Relaxed structures from a DFT study of these cases:
- pentakis(dimethylamido)tantalum adsorbed on TiN(111), with a full layer of O in the places of the next N, and H on one O in three
- the reaction O-H* + Ta(NMe2)5 → O-Ta(NMe2)4* + HNMe2 (Ta(NMe2)5 = pentakis(dimethylamido)tantalum) on TiN(111), with a full layer of O in the places of the next N, and H on one O in three

They can include metastable forms and reference structures, such as a clean host or a free molecule. Learned potentials proposed many of the starting structures, and made any amorphous part.

A slab (C8H27N40O24TaTi48), relaxed in r2SCAN+rVV10 with the first 48 atoms held:
148
Lattice="10.3475 0 0 -5.1737 8.9612 0 0 0 32.5" pbc="T T F"
O 1.725 0 6
O 6.898 0 6
O -0.862 1.494 6
O 4.311 1.494 6
O 1.725 2.987 6
O 6.898 2.987 6
O -0.862 4.481 6
O 4.311 4.481 6
O -3.449 5.974 6
O 1.725 5.974 6
O -0.862 7.468 6
O 4.312 7.468 6
Ti 3.449 0 6.95
Ti 8.623 0 6.95
Ti 0.862 1.494 6.95
Ti 6.036 1.494 6.95
Ti -1.725 2.987 6.95
Ti 3.449 2.987 6.95
Ti 0.862 4.481 6.95
Ti 6.036 4.481 6.95
Ti -1.725 5.974 6.95
Ti 3.449 5.974 6.95
Ti -4.311 7.468 6.95
Ti 0.862 7.468 6.95
N 0 0 8.17
N 5.174 0 8.17
N 2.587 1.494 8.17
N 7.761 1.494 8.17
N 0 2.987 8.17
N 5.174 2.987 8.17
N -2.587 4.481 8.17
N 2.587 4.481 8.17
N 0 5.974 8.17
N 5.174 5.974 8.17
N -2.587 7.468 8.17
N 2.587 7.468 8.17
Ti 1.725 0 9.389
Ti 6.898 0 9.389
Ti -0.862 1.494 9.389
Ti 4.311 1.494 9.389
Ti 1.725 2.987 9.389
Ti 6.898 2.987 9.389
Ti -0.862 4.481 9.389
Ti 4.311 4.481 9.389
Ti -3.449 5.974 9.389
Ti 1.725 5.974 9.389
Ti -0.862 7.468 9.389
Ti 4.312 7.468 9.389
N 0.857 1.495 10.612
N 6.034 1.495 10.61
N -1.722 2.985 10.612
N 3.451 2.988 10.613
N 0.86 4.477 10.611
N 6.032 4.479 10.612
N -1.725 5.98 10.612
N 3.446 5.978 10.613
N -4.308 7.467 10.612
N 0.868 7.467 10.613
N -1.725 8.955 10.611
N 3.446 8.955 10.613
Ti 2.584 1.487 11.829
Ti 7.759 1.489 11.835
Ti 0.003 2.992 11.841
Ti 5.177 2.981 11.837
Ti -2.586 4.483 11.829
Ti 2.586 4.485 11.835
Ti 0 5.974 11.839
Ti 5.167 5.976 11.837
Ti -2.594 7.467 11.846
Ti 0.001 8.959 11.836
Ti 5.17 8.957 11.84
Ti 2.588 7.467 11.853
N 4.317 1.505 13.059
N 9.485 1.491 13.07
N 1.707 2.98 13.062
N 6.882 2.991 13.059
N -0.856 4.468 13.064
N 4.311 4.479 13.067
N -3.439 5.983 13.063
N 1.734 5.983 13.07
N -0.863 7.466 13.07
N 4.291 7.466 13.073
N -3.442 8.95 13.062
N 1.734 8.948 13.068
Ti 3.49 0.066 14.239
Ti 6.075 1.427 14.241
Ti 3.367 2.983 14.236
Ti 8.542 2.988 14.237
Ti 0.898 4.545 14.245
Ti 6.073 4.552 14.244
Ti -1.678 5.905 14.25
Ti 5.963 7.47 14.224
Ti 8.643 0.036 14.283
Ti 0.896 1.414 14.251
Ti 3.467 5.933 14.283
Ti 0.825 7.464 14.262
O 7.752 1.508 15.235
O 2.583 4.459 15.235
O 5.178 0.009 15.259
O 2.586 1.489 15.263
O 7.758 4.481 15.264
O 0.004 5.97 15.272
O 5.171 5.967 15.262
O 5.171 8.954 15.275
O -0.004 2.982 15.37
O 5.171 2.987 15.363
O -2.589 7.467 15.374
O 2.588 7.464 15.552
H -0.008 2.985 16.335
H 5.167 2.977 16.329
H -2.624 7.475 16.337
H 5.67 6.902 17.046
H -0.523 7.912 16.976
H 8.598 2.337 17.445
H 1.74 3.626 17.454
H 0.651 5.019 17.626
Ta 2.579 7.463 17.558
H 9.687 0.952 17.668
H 6.451 2.252 17.684
H 3.892 3.718 17.7
N 7.633 0.54 17.939
N 2.702 5.427 17.946
H -4.113 8.335 17.945
C 8.779 1.428 18.037
C 1.548 4.545 18.026
H -1.089 6.566 17.996
C 5.68 7.384 18.021
C -0.531 7.519 17.988
H 5.537 0.782 18.054
H 4.793 5.181 18.129
C 6.457 1.317 18.268
C 3.866 4.645 18.3
N 0.815 7.316 18.469
N 4.334 7.621 18.488
H -1.079 8.227 18.629
H 6.233 6.736 18.72
H 8.946 1.756 19.076
H 1.353 4.236 19.066
H 6.448 1.626 19.327
H 3.838 4.317 19.353
C 0.824 7.024 19.887
C 4.324 7.967 19.895
H 0.074 6.258 20.125
H 5.084 8.731 20.108
H 1.796 6.64 20.206
H 3.356 8.377 20.192
H 4.544 7.092 20.524
H 0.589 7.919 20.483

A slab (C8H27N40O24TaTi48), relaxed in r2SCAN+rVV10 with the first 48 atoms held:
148
Lattice="10.3475 0 0 -5.1737 8.9612 0 0 0 32.5" pbc="T T F"
O 1.725 0 6
O 6.898 0 6
O -0.862 1.494 6
O 4.312 1.494 6
O 1.725 2.987 6
O 6.898 2.987 6
O -0.862 4.481 6
O 4.312 4.481 6
O -3.449 5.974 6
O 1.725 5.974 6
O -0.862 7.468 6
O 4.312 7.468 6
Ti 3.449 0 6.95
Ti 8.623 0 6.95
Ti 0.862 1.494 6.95
Ti 6.036 1.494 6.95
Ti -1.725 2.987 6.95
Ti 3.449 2.987 6.95
Ti 0.862 4.481 6.95
Ti 6.036 4.481 6.95
Ti -1.725 5.974 6.95
Ti 3.449 5.974 6.95
Ti -4.312 7.468 6.95
Ti 0.862 7.468 6.95
N 0 0 8.169
N 5.174 0 8.169
N 2.587 1.494 8.169
N 7.761 1.494 8.169
N 0 2.987 8.169
N 5.174 2.987 8.169
N -2.587 4.481 8.169
N 2.587 4.481 8.169
N 0 5.974 8.169
N 5.174 5.974 8.169
N -2.587 7.468 8.169
N 2.587 7.468 8.169
Ti 1.725 0 9.389
Ti 6.898 0 9.389
Ti -0.862 1.494 9.389
Ti 4.312 1.494 9.389
Ti 1.725 2.987 9.389
Ti 6.898 2.987 9.389
Ti -0.862 4.481 9.389
Ti 4.312 4.481 9.389
Ti -3.449 5.974 9.389
Ti 1.725 5.974 9.389
Ti -0.862 7.468 9.389
Ti 4.312 7.468 9.389
N 0.858 1.495 10.612
N 6.034 1.495 10.613
N -1.722 2.985 10.614
N 3.452 2.988 10.612
N 0.861 4.478 10.611
N 6.031 4.478 10.611
N -1.725 5.979 10.611
N 3.447 5.979 10.614
N -4.308 7.467 10.613
N 0.868 7.468 10.614
N -1.724 8.955 10.612
N 3.446 8.956 10.611
Ti 2.586 1.49 11.83
Ti 7.76 1.487 11.837
Ti 0.003 2.993 11.839
Ti 5.177 2.982 11.842
Ti 2.587 4.483 11.836
Ti 7.757 4.483 11.83
Ti 0 5.974 11.837
Ti 5.17 5.976 11.841
Ti -2.594 7.468 11.846
Ti 0.001 8.959 11.84
Ti 5.167 8.957 11.836
Ti 2.589 7.468 11.853
N 4.317 1.504 13.063
N 9.485 1.491 13.068
N 1.709 2.982 13.059
N 6.881 2.991 13.062
N -0.856 4.466 13.06
N 4.312 4.48 13.071
N -3.442 5.982 13.063
N 1.733 5.984 13.068
N -0.863 7.467 13.071
N 4.291 7.467 13.073
N -3.44 8.95 13.062
N 1.735 8.949 13.07
Ti 0.899 1.42 14.243
Ti 6.072 1.425 14.242
Ti 3.369 2.984 14.237
Ti 8.541 2.986 14.238
Ti 0.9 4.545 14.242
Ti -1.684 5.904 14.239
Ti 5.964 7.462 14.225
Ti 8.641 0.037 14.284
Ti 3.496 0.067 14.251
Ti 6.071 4.556 14.253
Ti 3.47 5.934 14.281
Ti 0.825 7.466 14.263
O 7.758 1.508 15.236
O 2.578 4.462 15.235
O -0.003 0.003 15.26
O 5.176 -0.001 15.272
O 2.585 1.488 15.265
O 7.759 4.48 15.265
O 0.004 5.961 15.261
O 5.172 5.976 15.275
O -0.003 2.984 15.364
O 5.171 2.988 15.371
O -2.588 7.465 15.375
O 2.588 7.467 15.552
H 0 2.997 16.33
H 5.168 2.976 16.335
H -2.613 7.461 16.337
H -0.523 7.011 16.984
H 5.674 8.036 17.036
H 3.417 3.625 17.446
H 6.958 2.341 17.456
H 5.862 0.948 17.562
Ta 2.59 7.461 17.559
H -1.205 2.2 17.714
H 1.271 3.72 17.699
H 4.514 5.006 17.659
N 2.463 5.426 17.945
H 6.247 6.588 17.908
N 7.897 0.53 17.964
C 6.741 1.414 18.006
C 3.607 4.534 18.035
C -0.525 7.418 17.992
C 5.693 7.538 18.003
H -1.074 8.376 17.989
H 0.366 5.193 18.084
H -0.378 0.748 18.304
C 1.287 4.654 18.286
C 9.045 1.312 18.363
N 4.351 7.295 18.479
N 0.824 7.613 18.466
H -1.078 6.722 18.642
H -4.096 8.176 18.705
H 6.503 1.706 19.042
H 3.78 4.206 19.074
H 1.289 4.342 19.344
H 8.936 1.703 19.388
C 4.353 6.951 19.886
C 0.841 7.901 19.886
H 5.106 6.18 20.094
H 0.101 8.674 20.131
H 3.384 6.553 20.194
H 1.818 8.275 20.2
H 0.601 7.007 20.481
H 4.587 7.825 20.511
